Relaxed structures: P6/mmm TaB2(10-12) on P63/mmc GaSe(0001)

5 cells of TaB2(10-12) on 8 of GaSe(0001), with [10-1-1] along [1-100]; the film is strained by +3.6% and −2.5% in the plane and +0.3% along its normal. The learned potential PET-MAD placed the film on the substrate, for up to three pairs of terminations. DFT then relaxed up to 6 Å on each side of the interface, with the rest of the substrate held and the rest of the film rigid, and the same atoms of each slab alone.

The strained slab of P6/mmm TaB2(10-12) alone (80 B and 40 Ta atoms), relaxed in r2SCAN+rVV10:
120
Lattice="0 6.5082 0 -15.03 0 0 0 0 24" pbc="T T F"
Ta -14.659 0.998 6.857
Ta -11.654 0.998 6.857
Ta -8.648 0.998 6.857
Ta -5.641 0.998 6.857
Ta -2.636 0.998 6.857
B -13.157 2.773 6.855
B -10.15 2.772 6.855
B -7.145 2.772 6.856
B -4.138 2.773 6.854
B -1.133 2.772 6.856
B -14.66 3.337 7.105
B -11.654 3.337 7.105
B -8.648 3.337 7.105
B -5.641 3.337 7.105
B -2.636 3.337 7.105
Ta -13.157 4.905 8.039
Ta -10.15 4.905 8.039
Ta -7.145 4.905 8.04
Ta -4.138 4.905 8.039
Ta -1.133 4.905 8.04
B -13.156 0.825 8.568
B -10.15 0.825 8.568
B -7.144 0.825 8.568
B -4.138 0.825 8.568
B -1.132 0.825 8.568
B -14.659 0.051 8.967
B -11.654 0.051 8.967
B -8.648 0.051 8.967
B -5.642 0.051 8.967
B -2.636 0.051 8.967
Ta -14.659 2.514 9.446
Ta -11.653 2.514 9.446
Ta -8.647 2.514 9.446
Ta -5.641 2.514 9.446
Ta -2.635 2.514 9.446
B -14.659 4.971 9.889
B -11.653 4.971 9.889
B -8.647 4.971 9.889
B -5.641 4.971 9.889
B -2.635 4.971 9.889
B -13.156 4.193 10.324
B -10.15 4.193 10.325
B -7.144 4.193 10.325
B -4.138 4.193 10.324
B -1.132 4.193 10.325
Ta -13.156 0.141 10.836
Ta -10.15 0.141 10.836
Ta -7.144 0.141 10.836
Ta -4.138 0.141 10.836
Ta -1.132 0.141 10.836
B -13.156 2.621 11.296
B -10.15 2.621 11.296
B -7.144 2.621 11.296
B -4.138 2.621 11.296
B -1.132 2.621 11.296
B -14.659 1.851 11.762
B -11.653 1.851 11.762
B -8.647 1.851 11.762
B -5.641 1.851 11.762
B -2.635 1.851 11.762
Ta -14.659 4.314 12.24
Ta -11.653 4.314 12.24
Ta -8.647 4.314 12.24
Ta -5.641 4.314 12.24
Ta -2.635 4.314 12.24
B -14.66 0.283 12.694
B -11.654 0.283 12.694
B -8.648 0.283 12.694
B -5.642 0.283 12.694
B -2.636 0.283 12.694
B -13.157 6.001 13.146
B -10.151 6.001 13.146
B -7.145 6.001 13.146
B -4.139 6.001 13.146
B -1.133 6.001 13.146
Ta -13.156 1.936 13.659
Ta -10.15 1.936 13.659
Ta -7.144 1.936 13.659
Ta -4.138 1.936 13.659
Ta -1.132 1.936 13.659
B -13.157 4.396 14.088
B -10.151 4.396 14.088
B -7.145 4.396 14.088
B -4.139 4.396 14.088
B -1.133 4.396 14.088
B -14.66 3.579 14.543
B -11.654 3.579 14.543
B -8.648 3.579 14.543
B -5.642 3.579 14.543
B -2.636 3.579 14.543
Ta -14.659 6.1 14.982
Ta -11.653 6.1 14.982
Ta -8.647 6.1 14.982
Ta -5.641 6.1 14.982
Ta -2.635 6.1 14.982
B -14.659 1.994 15.676
B -11.653 1.994 15.676
B -8.647 1.994 15.676
B -5.641 1.994 15.676
B -2.635 1.994 15.676
B -13.156 1.217 16.097
B -10.15 1.217 16.097
B -7.144 1.217 16.097
B -4.138 1.217 16.097
B -1.132 1.217 16.097
Ta -13.156 3.779 16.336
Ta -10.15 3.779 16.336
Ta -7.144 3.779 16.336
Ta -4.138 3.779 16.336
Ta -1.132 3.779 16.336
B -13.155 6.101 16.895
B -10.149 6.101 16.895
B -7.143 6.101 16.895
B -4.137 6.101 16.895
B -1.131 6.101 16.895
B -14.658 5.303 17.156
B -11.652 5.303 17.156
B -8.646 5.303 17.156
B -5.64 5.303 17.156
B -2.634 5.303 17.156

The interface (80 B, 48 Ga, 48 Se and 40 Ta atoms), relaxed in r2SCAN+rVV10:
216
Lattice="0 6.5082 0 -15.03 0 0 0 0 48" pbc="T T F"
Se -11.274 2.173 6.981
Se -7.516 2.173 6.981
Se -3.759 2.173 6.981
Se -0.001 2.173 6.981
Se -13.152 5.427 6.981
Se -9.395 5.427 6.981
Se -5.637 5.427 6.981
Se -1.88 5.427 6.981
Ga -13.153 1.087 8.145
Ga -9.396 1.087 8.145
Ga -5.638 1.087 8.145
Ga -1.881 1.087 8.145
Ga -11.275 4.341 8.145
Ga -7.517 4.341 8.145
Ga -3.76 4.341 8.145
Ga -0.002 4.341 8.145
Ga -13.15 1.084 10.585
Ga -9.393 1.084 10.585
Ga -5.635 1.084 10.585
Ga -1.878 1.084 10.585
Ga -11.271 4.339 10.585
Ga -7.514 4.339 10.585
Ga -3.756 4.339 10.585
Ga 0.001 4.339 10.585
Se -11.273 2.169 11.747
Se -7.515 2.169 11.747
Se -3.758 2.169 11.747
Se 0 2.169 11.747
Se -13.151 5.423 11.747
Se -9.394 5.423 11.747
Se -5.636 5.423 11.747
Se -1.879 5.423 11.747
Se -13.151 1.085 15.006
Se -9.394 1.085 15.006
Se -5.636 1.085 15.006
Se -1.879 1.085 15.006
Se -11.273 4.339 15.006
Se -7.515 4.339 15.006
Se -3.758 4.339 15.006
Se 0 4.339 15.006
Ga -11.273 2.169 16.166
Ga -7.515 2.169 16.166
Ga -3.758 2.169 16.166
Ga 0 2.169 16.166
Ga -13.151 5.423 16.166
Ga -9.394 5.423 16.166
Ga -5.636 5.423 16.166
Ga -1.879 5.423 16.166
Ga -11.273 2.169 18.599
Ga -7.515 2.169 18.599
Ga -3.758 2.169 18.599
Ga 0 2.169 18.599
Ga -13.151 5.423 18.599
Ga -9.394 5.423 18.599
Ga -5.636 5.423 18.599
Ga -1.879 5.423 18.599
Se -13.151 1.085 19.759
Se -9.394 1.085 19.759
Se -5.636 1.085 19.759
Se -1.879 1.085 19.759
Se -11.273 4.339 19.759
Se -7.515 4.339 19.759
Se -3.758 4.339 19.759
Se 0 4.339 19.759
Se -11.273 2.169 23.018
Se -7.515 2.169 23.018
Se -3.758 2.169 23.018
Se 0 2.169 23.018
Se -13.151 5.423 23.018
Se -9.394 5.423 23.018
Se -5.636 5.423 23.018
Se -1.879 5.423 23.018
Ga -13.152 1.079 24.18
Ga -9.395 1.081 24.178
Ga -5.635 1.081 24.177
Ga -1.877 1.079 24.18
Ga -11.276 4.346 24.173
Ga -7.516 4.347 24.17
Ga -3.754 4.346 24.172
Ga 0.001 4.345 24.176
Ga -13.156 1.094 26.616
Ga -9.401 1.102 26.612
Ga -5.631 1.103 26.61
Ga -1.871 1.096 26.616
Ga -15.027 4.362 26.611
Ga -11.285 4.361 26.607
Ga -7.518 4.36 26.601
Ga -3.744 4.36 26.604
Se -11.281 2.197 27.746
Se -7.516 2.199 27.736
Se -3.749 2.198 27.742
Se -15.027 2.195 27.753
Se -13.159 5.433 27.81
Se -9.407 5.431 27.784
Se -5.627 5.431 27.778
Se -1.866 5.433 27.804
B -14.924 0.968 30.657
B -11.911 0.97 30.664
B -8.907 0.975 30.678
B -5.908 0.977 30.681
B -2.905 0.971 30.669
B -13.415 1.752 30.934
B -10.402 1.757 30.943
B -7.406 1.76 30.95
B -4.412 1.758 30.946
B -1.405 1.753 30.936
Ta -13.416 5.927 31.474
Ta -10.406 5.934 31.495
Ta -7.407 5.939 31.511
Ta -4.409 5.936 31.501
Ta -1.402 5.928 31.478
B -13.419 3.373 31.763
B -10.411 3.375 31.773
B -7.408 3.376 31.78
B -4.405 3.376 31.776
B -1.398 3.374 31.765
B -14.923 4.145 32.171
B -11.917 4.146 32.176
B -8.91 4.147 32.186
B -5.906 4.147 32.188
B -2.9 4.146 32.179
Ta -14.923 1.757 32.846
Ta -11.916 1.758 32.853
Ta -8.911 1.759 32.87
Ta -5.905 1.76 32.873
Ta -2.9 1.759 32.858
B -14.923 5.733 33.257
B -11.918 5.734 33.263
B -8.912 5.735 33.276
B -5.905 5.735 33.278
B -2.898 5.734 33.266
B -13.421 0.033 33.714
B -10.416 0.033 33.724
B -7.408 0.033 33.732
B -4.401 0.033 33.727
B -1.395 0.033 33.716
Ta -13.421 4.098 34.206
Ta -10.417 4.097 34.211
Ta -7.409 4.096 34.215
Ta -4.4 4.097 34.213
Ta -1.394 4.098 34.207
B -13.421 1.623 34.692
B -10.416 1.623 34.699
B -7.408 1.623 34.704
B -4.4 1.623 34.701
B -1.395 1.623 34.693
B -14.923 2.42 35.139
B -11.919 2.42 35.141
B -8.912 2.421 35.147
B -5.904 2.421 35.148
B -2.897 2.42 35.143
Ta -14.923 6.459 35.594
Ta -11.918 6.46 35.596
Ta -8.912 6.463 35.6
Ta -5.905 6.463 35.601
Ta -2.898 6.461 35.597
B -14.923 3.988 36.082
B -11.917 3.988 36.082
B -8.911 3.988 36.082
B -5.905 3.988 36.082
B -2.899 3.988 36.082
B -13.42 4.766 36.541
B -10.414 4.766 36.541
B -7.408 4.766 36.541
B -4.402 4.766 36.541
B -1.396 4.766 36.541
Ta -13.42 2.297 37.021
Ta -10.414 2.297 37.021
Ta -7.408 2.297 37.021
Ta -4.402 2.297 37.021
Ta -1.396 2.297 37.021
B -13.421 6.34 37.487
B -10.415 6.34 37.487
B -7.409 6.34 37.487
B -4.402 6.34 37.487
B -1.397 6.34 37.487
B -14.923 0.621 37.936
B -11.917 0.621 37.936
B -8.911 0.621 37.936
B -5.905 0.621 37.936
B -2.899 0.621 37.936
Ta -14.923 4.679 38.397
Ta -11.917 4.679 38.397
Ta -8.911 4.679 38.397
Ta -5.905 4.679 38.397
Ta -2.899 4.679 38.397
B -14.923 2.215 38.879
B -11.917 2.215 38.879
B -8.911 2.215 38.879
B -5.905 2.215 38.879
B -2.899 2.215 38.879
B -13.42 3.021 39.3
B -10.414 3.021 39.3
B -7.408 3.021 39.3
B -4.402 3.021 39.3
B -1.396 3.021 39.3
Ta -13.419 0.517 39.785
Ta -10.413 0.517 39.785
Ta -7.407 0.517 39.785
Ta -4.401 0.517 39.785
Ta -1.395 0.517 39.785
B -13.42 4.73 40.549
B -10.414 4.73 40.549
B -7.408 4.73 40.549
B -4.402 4.73 40.549
B -1.396 4.73 40.549
B -14.922 5.43 40.69
B -11.916 5.43 40.69
B -8.91 5.43 40.69
B -5.904 5.43 40.69
B -2.898 5.43 40.69
Ta -14.924 3.018 41.02
Ta -11.918 3.018 41.02
Ta -8.912 3.018 41.02
Ta -5.906 3.018 41.02
Ta -2.9 3.018 41.02

The strained slab of P6/mmm TaB2(10-12) alone (80 B and 40 Ta atoms), relaxed in r2SCAN+rVV10:
120
Lattice="0 6.5082 0 -15.03 0 0 0 0 24" pbc="T T F"
B -14.922 0.982 6.795
B -11.916 0.982 6.795
B -8.91 0.982 6.795
B -5.904 0.982 6.795
B -2.898 0.982 6.795
B -13.419 1.774 7.07
B -10.413 1.774 7.07
B -7.407 1.774 7.07
B -4.401 1.774 7.07
B -1.395 1.774 7.07
Ta -13.419 5.947 7.652
Ta -10.414 5.947 7.652
Ta -7.408 5.947 7.652
Ta -4.402 5.947 7.652
Ta -1.396 5.947 7.652
B -13.419 3.39 7.915
B -10.413 3.39 7.915
B -7.408 3.39 7.915
B -4.401 3.39 7.915
B -1.396 3.39 7.915
B -14.923 4.161 8.331
B -11.916 4.161 8.331
B -8.911 4.161 8.331
B -5.904 4.161 8.331
B -2.898 4.161 8.331
Ta -14.922 1.778 9
Ta -11.916 1.778 9
Ta -8.91 1.778 9
Ta -5.904 1.778 9
Ta -2.899 1.778 9
B -14.923 5.75 9.42
B -11.917 5.75 9.42
B -8.911 5.75 9.42
B -5.904 5.75 9.42
B -2.899 5.75 9.42
B -13.419 0.054 9.872
B -10.414 0.054 9.872
B -7.408 0.054 9.872
B -4.402 0.054 9.872
B -1.396 0.054 9.872
Ta -13.419 4.113 10.357
Ta -10.414 4.113 10.357
Ta -7.408 4.113 10.357
Ta -4.402 4.113 10.357
Ta -1.396 4.113 10.357
B -13.419 1.64 10.841
B -10.413 1.64 10.841
B -7.407 1.64 10.841
B -4.401 1.64 10.841
B -1.395 1.64 10.841
B -14.922 2.436 11.289
B -11.916 2.436 11.289
B -8.91 2.436 11.289
B -5.904 2.436 11.289
B -2.898 2.436 11.289
Ta -14.923 6.478 11.747
Ta -11.917 6.478 11.747
Ta -8.911 6.478 11.747
Ta -5.905 6.478 11.747
Ta -2.899 6.478 11.747
B -14.923 4.005 12.229
B -11.917 4.005 12.229
B -8.911 4.005 12.229
B -5.904 4.005 12.229
B -2.899 4.005 12.229
B -13.42 4.783 12.689
B -10.414 4.783 12.689
B -7.408 4.783 12.689
B -4.402 4.783 12.689
B -1.396 4.783 12.689
Ta -13.419 2.314 13.168
Ta -10.413 2.314 13.168
Ta -7.407 2.314 13.168
Ta -4.401 2.314 13.168
Ta -1.395 2.314 13.168
B -13.42 6.357 13.634
B -10.414 6.357 13.634
B -7.408 6.357 13.634
B -4.402 6.357 13.634
B -1.396 6.357 13.634
B -14.923 0.637 14.083
B -11.917 0.637 14.083
B -8.911 0.637 14.083
B -5.905 0.637 14.083
B -2.899 0.637 14.083
Ta -14.922 4.697 14.544
Ta -11.916 4.697 14.544
Ta -8.91 4.697 14.544
Ta -5.904 4.697 14.544
Ta -2.898 4.697 14.544
B -14.922 2.232 15.026
B -11.916 2.232 15.026
B -8.91 2.232 15.026
B -5.904 2.232 15.026
B -2.898 2.232 15.026
B -13.42 3.038 15.447
B -10.414 3.038 15.447
B -7.408 3.038 15.447
B -4.402 3.038 15.447
B -1.396 3.038 15.447
Ta -13.419 0.534 15.932
Ta -10.413 0.534 15.932
Ta -7.407 0.534 15.932
Ta -4.401 0.534 15.932
Ta -1.395 0.534 15.932
B -13.419 4.747 16.696
B -10.413 4.747 16.696
B -7.407 4.747 16.696
B -4.401 4.747 16.696
B -1.395 4.747 16.696
B -14.922 5.447 16.837
B -11.916 5.447 16.837
B -8.91 5.447 16.837
B -5.904 5.447 16.837
B -2.898 5.447 16.837
Ta -14.924 3.035 17.167
Ta -11.918 3.035 17.167
Ta -8.912 3.035 17.167
Ta -5.906 3.035 17.167
Ta -2.9 3.035 17.167
